Relaxed surfaces of Hf7Ta5N18 (P3)

Miller indices refer to the conventional cell with roughly a = 5.3 Å, c = 14.6 Å. A slab's termination, or an adsorbate's site, needn't be the most stable one. Unless it was free, the lattice is the bulk crystal's, which may come from another functional.

A (01-12) slab (21 Hf, 54 N and 15 Ta atoms, net moment 3 μB), relaxed in r2SCAN with the first 30 atoms held:
90
Lattice="5.3878 0 0 0 17.2354 0 0 0 25.2746" pbc="T T F"
N 4.651 7.331 11.423
N 3.417 10.193 11.439
N 4.669 13.049 11.449
N 4.664 1.522 11.464
N 3.477 4.458 11.529
N 3.411 15.903 11.458
Hf 2.694 0.783 11.844
Hf 2.694 6.545 11.834
Hf 0 9.437 11.821
Hf 2.694 12.295 11.831
Hf 0 15.162 11.834
Hf 0 3.646 11.85
N 1.102 5.216 12.707
N 1.646 8.183 12.747
N 1.64 2.38 12.797
N 1.062 11.046 12.763
N 1.63 13.904 12.776
N 1.062 16.761 12.789
Ta 0 1.032 13.534
Ta 2.694 3.937 13.513
Hf 0 6.807 13.514
Ta 2.694 9.664 13.525
Ta 0 12.536 13.525
Ta 2.694 15.397 13.532
N 3.608 0.198 13.834
N 3.503 5.95 13.847
N 4.479 8.874 13.82
N 3.603 11.724 13.815
N 4.477 14.578 13.823
N 4.472 3.059 13.852
N 1.896 4.862 7.526
N 0.809 2.011 7.555
N 0.735 7.695 7.67
N 1.965 10.579 7.68
N 0.725 13.449 7.698
N 1.982 16.307 7.679
Hf 0.103 3.955 8.04
Hf 2.502 6.831 8.041
Hf 2.528 1.01 8.058
Hf 0.223 9.661 8.054
Hf 2.475 12.542 8.057
Hf 0.233 15.42 8.079
N 3.81 2.655 8.635
N 4.295 5.577 8.762
N 3.757 8.422 8.826
N 4.327 11.287 8.836
N 4.35 17.071 8.843
N 3.77 14.17 8.857
Ta 5.277 7.078 9.539
Ta 2.809 9.962 9.538
Ta 5.278 12.818 9.531
Ta 2.824 15.698 9.539
Ta 5.274 1.399 9.588
Hf 2.764 4.213 9.61
N 1.795 0.753 9.943
N 0.787 3.494 9.888
N 1.774 6.354 9.891
N 0.917 9.285 9.933
N 1.787 12.18 9.943
N 0.933 15.08 9.959
N 0.747 1.098 15.39
N 1.935 3.974 15.402
N 1.973 9.774 15.389
N 0.75 12.641 15.379
N 1.924 15.493 15.381
N 0.816 6.901 15.452
Hf 2.863 0.586 15.813
Hf 5.217 3.444 15.815
Hf 2.868 6.308 15.797
Hf 5.274 9.192 15.787
Hf 2.849 12.021 15.802
Hf 5.196 14.941 15.806
N 3.844 7.868 16.728
N 3.768 13.656 16.744
N 3.807 2.144 16.781
N 4.278 4.998 16.784
N 4.313 10.78 16.771
N 4.268 16.524 16.767
Ta 0.228 0.821 17.236
Ta 2.465 3.706 17.236
Ta 0.235 6.578 17.241
Ta 0.226 12.323 17.222
Ta 2.442 15.179 17.218
Hf 2.548 9.444 17.352
N 0.941 2.658 17.686
N 1.754 5.521 17.733
N 1.758 11.374 17.69
N 0.898 14.202 17.681
N 1.758 17.04 17.686
N 0.846 8.409 17.762

A (01-13) slab (28 Hf, 72 N and 20 Ta atoms, net moment 2 μB), relaxed in r2SCAN with the first 45 atoms held:
120
Lattice="5.3878 0 0 -2.6939 20.1474 0 0 0 28.3453" pbc="T T F"
N 0.914 15.228 11.821
Ta 0 13.172 11.921
Hf 0 4.158 11.978
N 3.756 8.754 12.013
N 0.783 2.052 12.086
N 1.783 12.425 12.366
Ta 2.694 10.364 12.471
Hf 2.694 1.318 12.559
N 4.34 5.943 12.555
N -0.724 19.306 12.594
N 0.909 9.624 12.914
Ta 0 7.547 13.03
N 3.796 3.025 13.094
N -1.976 16.506 13.144
Hf 2.694 18.656 13.111
N 1.785 6.83 13.473
Hf 2.694 4.743 13.576
N 4.333 0.261 13.735
N -0.719 13.705 13.691
Hf 0 15.852 13.657
Ta 0 1.927 14.133
N 0.809 3.967 14.069
N 3.417 10.902 14.237
Hf 2.694 13.039 14.212
N 1.062 17.606 14.283
N 1.778 1.132 14.637
Ta 0 19.229 14.72
N -0.737 8.091 14.778
Hf 0 10.234 14.759
N 1.63 14.802 14.826
N -1.78 18.47 15.176
Hf 2.694 7.4 15.334
Ta 2.694 16.414 15.277
N 3.477 5.294 15.442
N 1.062 11.996 15.369
N -0.911 15.667 15.722
Ta 0 13.606 15.827
Hf 0 4.56 15.915
N 1.646 9.185 15.911
N 4.664 2.401 15.95
N 3.603 12.866 16.27
N 1.102 6.267 16.45
Ta 2.694 10.789 16.386
Hf 2.694 1.751 16.467
N 0.717 19.748 16.5
N 3.497 4.608 7.602
Hf 2.67 6.496 7.748
N -0.097 14.431 7.725
N 1.722 8.383 7.925
N 2.204 11.944 8.001
N 4.578 1.774 8.08
Ta 0.228 12.722 8.134
Hf -0.154 3.794 8.17
N 3.647 11.842 8.256
N 1.052 5.632 8.517
Ta 2.712 9.953 8.64
N 0.846 19.047 8.698
Hf 2.819 0.875 8.761
N 1.629 2.67 9.098
Ta 0.124 7.501 9.146
N -0.847 9.244 9.075
N 1.95 16.152 9.407
Hf 2.56 18.11 9.366
N 3.669 6.594 9.506
Ta 2.636 4.254 9.583
Hf 0.101 15.36 9.624
N -1.576 19.888 9.612
N 0.673 13.208 9.932
N 4.482 3.675 10.069
Hf 0.094 1.457 10.223
Hf 2.671 12.598 10.211
N 1.989 10.393 10.335
N -0.992 17.135 10.286
N 3.512 0.811 10.649
N -1.647 14.297 10.846
Ta -0.105 18.795 10.779
N 0.771 7.699 10.877
Hf -0.039 9.887 10.956
N 1.943 4.884 11.329
Ta 2.69 15.883 11.302
N 1.802 18.205 11.258
Hf 2.755 6.939 11.4
N -1.117 11.569 11.464
N -0.895 10.103 16.81
Hf 0.068 7.966 16.916
Hf 2.737 19.227 17.023
N 1.641 3.504 17.143
N 1.92 16.831 17.069
Ta 2.692 5.127 17.407
N 3.566 7.258 17.441
N 0.745 13.967 17.637
Hf -0.191 16.386 17.613
N 1.045 0.79 17.719
N 4.505 4.435 17.984
Ta -0.049 2.378 18.103
N 2.004 11.192 18.193
Hf 2.856 13.494 18.216
N -1.137 18.095 18.215
N 3.557 1.597 18.506
Hf -0.08 10.822 18.524
Ta 0.067 19.661 18.744
N 0.984 8.538 18.758
N -1.608 15.279 18.771
Ta 2.45 16.906 18.934
N 1.749 18.786 18.984
N 2.053 5.69 19.253
Hf 2.91 7.583 19.257
N -1.077 12.452 19.374
Ta 0.234 14.052 19.518
Hf 0.157 5.128 19.625
N 0.931 15.962 19.57
N 4.011 9.595 19.811
N 0.551 3.033 19.916
Hf 2.444 2.118 20.122
N 1.722 13.105 20.147
Hf 2.578 11.154 20.234
N 2.229 0.275 20.435
N -0.741 6.798 20.53
Ta 0.116 8.607 20.476
N 1.297 9.951 21.222

A (10-14) slab (28 Hf, 72 N and 20 Ta atoms, net moment 2 μB), relaxed in r2SCAN with the first 54 atoms held:
120
Lattice="5.3878 0 0 0 23.6288 0 0 0 26.4737" pbc="T T F"
N 3.608 1.895 11.124
N 1.778 5.815 11.113
N 3.503 9.76 11.132
N 1.783 21.599 11.14
N 1.785 13.729 11.18
N 3.603 17.67 11.157
Hf 2.694 0.003 11.546
Hf 2.694 3.929 11.531
Hf 2.694 7.86 11.522
Hf 2.694 11.817 11.547
Hf 2.694 15.77 11.565
Hf 2.694 19.697 11.551
Ta 0 2.267 11.927
Ta 0 14.093 11.941
Ta 0 18.03 11.94
Ta 0 21.96 11.93
Ta 0 6.23 11.958
Hf 0 10.166 11.956
N 4.664 4.373 12.233
N 0.717 0.442 12.252
N 0.783 8.251 12.303
N 4.651 12.296 12.293
N 0.723 16.217 12.285
N 4.669 20.143 12.269
N 1.64 3.12 13.206
N 3.796 7.145 13.162
N 1.63 18.897 13.237
N 3.756 22.82 13.223
N 1.646 11.052 13.259
N 3.756 14.973 13.251
N 4.472 2.129 13.975
N 0.809 6.074 13.993
N 4.479 10.043 14.042
N 0.909 13.984 14.018
N 4.477 17.913 14.001
N 0.914 21.839 13.985
Hf 0 0.244 14.393
Hf 0 4.175 14.384
Hf 0 8.132 14.408
Hf 0 12.084 14.426
Hf 0 16.011 14.413
Hf 0 19.946 14.408
Ta 2.694 2.544 14.82
Hf 2.694 6.481 14.818
Ta 2.694 10.407 14.803
Ta 2.694 14.345 14.802
Ta 2.694 18.274 14.791
Ta 2.694 22.211 14.789
N 1.97 0.687 15.095
N 3.417 12.531 15.146
N 1.975 16.458 15.131
N 3.411 20.385 15.113
N 3.477 4.566 15.164
N 1.957 8.61 15.155
N 1.542 2.516 7.626
N 3.772 6.604 7.596
N 1.572 18.381 7.624
N 4.48 1.546 8.215
N 0.653 13.645 8.234
N 0.835 5.592 8.343
N 4.57 9.679 8.308
N 4.432 17.369 8.257
N 0.774 21.485 8.333
Hf 0.148 3.586 8.629
Hf 0.093 19.271 8.598
Hf 5.282 7.502 8.681
Hf 5.31 11.64 8.741
Hf 0.041 15.649 8.83
Hf 0.086 23.501 8.858
Ta 2.793 2.063 8.963
Ta 2.621 5.884 9.022
Ta 2.708 17.849 8.976
N 2.005 8.115 9.245
Hf 2.435 13.839 9.206
N 3.407 4.073 9.316
Ta 2.894 9.844 9.27
Ta 2.433 21.65 9.26
N 2.049 0.106 9.401
N 3.431 11.998 9.355
N 1.966 15.93 9.443
N 3.379 19.924 9.376
N 1.103 10.944 10.243
N 1.031 2.876 10.385
N 4.337 6.871 10.376
N 4.347 14.768 10.4
N 1.012 18.695 10.389
N 4.349 22.59 10.375
N 1.141 11.436 16.044
N 4.338 23.047 16.048
N 1.017 3.44 16.144
N 4.358 7.263 16.093
N 4.331 15.175 16.108
N 1.044 19.079 16.058
N 3.874 10.315 16.734
N 3.595 18.114 16.849
N 3.384 2.41 16.883
N 1.855 22.07 16.914
N 1.908 14.201 16.955
Hf 2.719 4.539 17.095
Hf 2.563 16.386 17.138
Hf 2.644 0.466 17.197
N 1.849 6.485 17.289
Hf 2.825 12.111 17.283
Hf 2.741 20.078 17.323
Hf 3.003 8.56 17.521
Ta 0.122 14.593 17.526
Ta 5.375 22.378 17.554
Hf 5.183 2.764 17.651
Ta 5.27 6.557 17.65
Ta 0.158 10.921 17.65
Ta 0.177 18.656 17.725
N 0.618 16.452 18.03
N 4.65 20.65 17.979
N 4.556 4.698 18.128
N 4.796 12.726 18.111
N 0.794 0.796 18.151
N 1.842 10.418 18.399
N 4.869 0.517 18.546
N 4.558 7.992 18.656
N 1.594 19.25 18.751

A (0001) slab (7 Hf, 18 N and 5 Ta atoms, net moment 0.7 μB), relaxed in r2SCAN with the first 10 atoms held:
30
Lattice="5.3878 0 0 -2.6939 4.666 0 0 0 28.7683" pbc="T T F"
Hf 0 3.111 12.3
N 3.503 0.185 13.156
N 1.102 1.54 13.156
N 3.477 2.941 13.156
Hf 0 0 14.056
Hf 2.694 1.555 14.746
N -0.737 1.475 15.629
N 1.785 3.29 15.629
N -1.048 4.567 15.629
Ta 0 3.111 16.453
N 0.746 1.507 8.359
N -1.762 3.267 8.359
N 1.016 4.558 8.359
Hf 2.694 1.555 8.858
Ta 0 3.111 9.145
Hf 0 0 9.637
N -1.008 1.749 10.635
N 1.684 2.918 10.635
N -0.675 4.665 10.635
Ta 2.694 1.555 11.786
Hf 0 0 17.18
N 0.937 1.749 18.028
N -1.648 2.98 18.028
N 0.711 4.603 18.028
Ta 2.694 1.555 18.93
Hf 0 3.111 19.533
N 1.717 0.126 20.4
N 4.421 1.424 20.4
N 1.944 3.116 20.4
Ta 0 0 21.123
